Relaxed structures: R-3m LiPb(11-20) on Fm-3m VN(100)

3 cells of LiPb(11-20) on 6 of VN(100), with [2-201] along [011]; the film is strained by +0.6% and −4.9% in the plane and +2.4% along its normal. The learned potential PET-MAD placed the film on the substrate, for up to three pairs of terminations. DFT then relaxed up to 6 Å on each side of the interface, with the rest of the substrate held and the rest of the film rigid, and the same atoms of each slab alone.

The interface (15 Li, 36 N, 15 Pb and 36 V atoms), relaxed in r2SCAN+rVV10:
102
Lattice="5.7975 0 0 0 8.6962 0 0 0 38.4" pbc="T T F"
N 0.005 0.003 7.643
N 2.903 0.003 7.643
N 0.005 2.902 7.643
N 2.903 2.902 7.643
N 0.005 5.801 7.643
N 2.903 5.801 7.643
V 1.45 1.45 7.892
V 4.349 1.45 7.892
V 1.45 4.349 7.892
V 4.349 4.349 7.892
V 1.45 7.248 7.892
V 4.349 7.248 7.892
V 0.002 2.895 9.693
V 2.901 2.895 9.693
V 0.002 5.794 9.693
V 2.901 5.794 9.693
V 0.002 8.693 9.693
V 2.901 8.693 9.693
N 1.453 1.447 9.804
N 4.352 1.447 9.804
N 1.453 4.346 9.804
N 4.352 4.346 9.804
N 1.453 7.245 9.804
N 4.352 7.245 9.804
N 0 0 11.839
N 2.899 0 11.839
V 1.449 1.449 11.839
V 4.348 1.449 11.839
N 0 2.899 11.839
N 2.899 2.899 11.839
V 1.449 4.348 11.839
V 4.348 4.348 11.839
N 0 5.798 11.839
N 2.899 5.798 11.839
V 1.449 7.247 11.839
V 4.348 7.247 11.839
V 5.743 0.156 13.811
V 5.738 2.8 13.81
V 2.996 2.907 13.821
V 0.159 5.796 13.791
V 2.836 5.825 13.807
V 2.85 8.548 13.811
N 4.267 1.412 13.897
N 1.47 1.453 13.925
N 1.46 4.284 13.887
N 4.374 4.391 13.896
N 4.369 7.223 13.884
N 1.401 7.282 13.928
N 5.775 0.043 15.922
N 5.761 2.846 15.916
N 2.904 2.968 15.925
N 0.033 5.8 15.912
N 2.861 5.801 15.933
N 2.893 8.629 15.935
V 4.213 1.442 16.011
V 1.367 4.304 16.017
V 4.396 4.407 16.015
V 4.393 7.18 15.987
V 1.536 1.456 16.079
V 1.382 7.298 16.106
V 2.755 0.162 17.903
V 2.764 2.812 17.875
V 0.04 2.987 17.855
V 0.055 5.827 17.892
V 3.035 5.782 17.854
V 5.748 8.527 17.868
N 4.301 1.442 17.981
N 4.311 7.245 18.04
N 4.358 4.324 18.106
N 1.484 4.384 18.053
N 1.279 1.447 18.184
N 1.508 7.235 18.184
Li 4.348 4.239 20.148
Li 0.739 1.388 20.212
Li 2.109 7.209 20.185
Pb 1.461 4.262 20.845
Pb 3.521 1.252 20.863
Pb 5.164 7.128 20.935
Pb 1.45 8.555 23.113
Pb 5.343 2.794 23.215
Pb 3.356 5.627 23.248
Li 2.442 2.7 23.432
Li 0.474 5.706 23.459
Li 4.351 8.57 23.508
Li 0.485 1.295 25.898
Pb 3.384 1.295 25.898
Pb 1.452 4.193 25.898
Li 4.35 4.193 25.898
Li 2.418 7.092 25.898
Pb 5.316 7.092 25.898
Li 2.419 2.751 28.39
Li 0.486 5.649 28.39
Li 4.351 8.548 28.39
Pb 5.321 2.748 28.474
Pb 3.388 5.647 28.474
Pb 1.456 8.546 28.474
Pb 3.384 1.302 30.938
Pb 1.452 4.201 30.938
Pb 5.317 7.1 30.938
Li 0.486 1.302 30.95
Li 4.351 4.2 30.95
Li 2.419 7.099 30.95

The strained slab of R-3m LiPb(11-20) alone (15 Li and 15 Pb atoms), relaxed in r2SCAN+rVV10:
30
Lattice="5.7975 0 0 0 8.6962 0 0 0 24" pbc="T T F"
Li 0.575 1.31 6.783
Li 4.44 4.209 6.783
Li 2.507 7.108 6.783
Pb 3.474 1.31 6.945
Pb 1.541 4.208 6.945
Pb 5.406 7.107 6.945
Pb 5.406 2.76 9.327
Pb 3.474 5.659 9.327
Pb 1.541 8.557 9.327
Li 2.508 2.759 9.501
Li 0.575 5.658 9.501
Li 4.44 8.557 9.501
Li 0.575 1.308 11.998
Pb 3.473 1.308 11.998
Pb 1.541 4.207 11.998
Li 4.44 4.207 11.998
Li 2.507 7.105 11.998
Pb 5.406 7.105 11.998
Li 2.508 2.764 14.49
Li 0.576 5.663 14.49
Li 4.441 8.561 14.49
Pb 5.41 2.761 14.574
Pb 3.478 5.66 14.574
Pb 1.545 8.559 14.574
Pb 3.474 1.316 17.038
Pb 1.541 4.214 17.038
Pb 5.406 7.113 17.038
Li 0.576 1.315 17.05
Li 4.441 4.213 17.05
Li 2.508 7.112 17.05
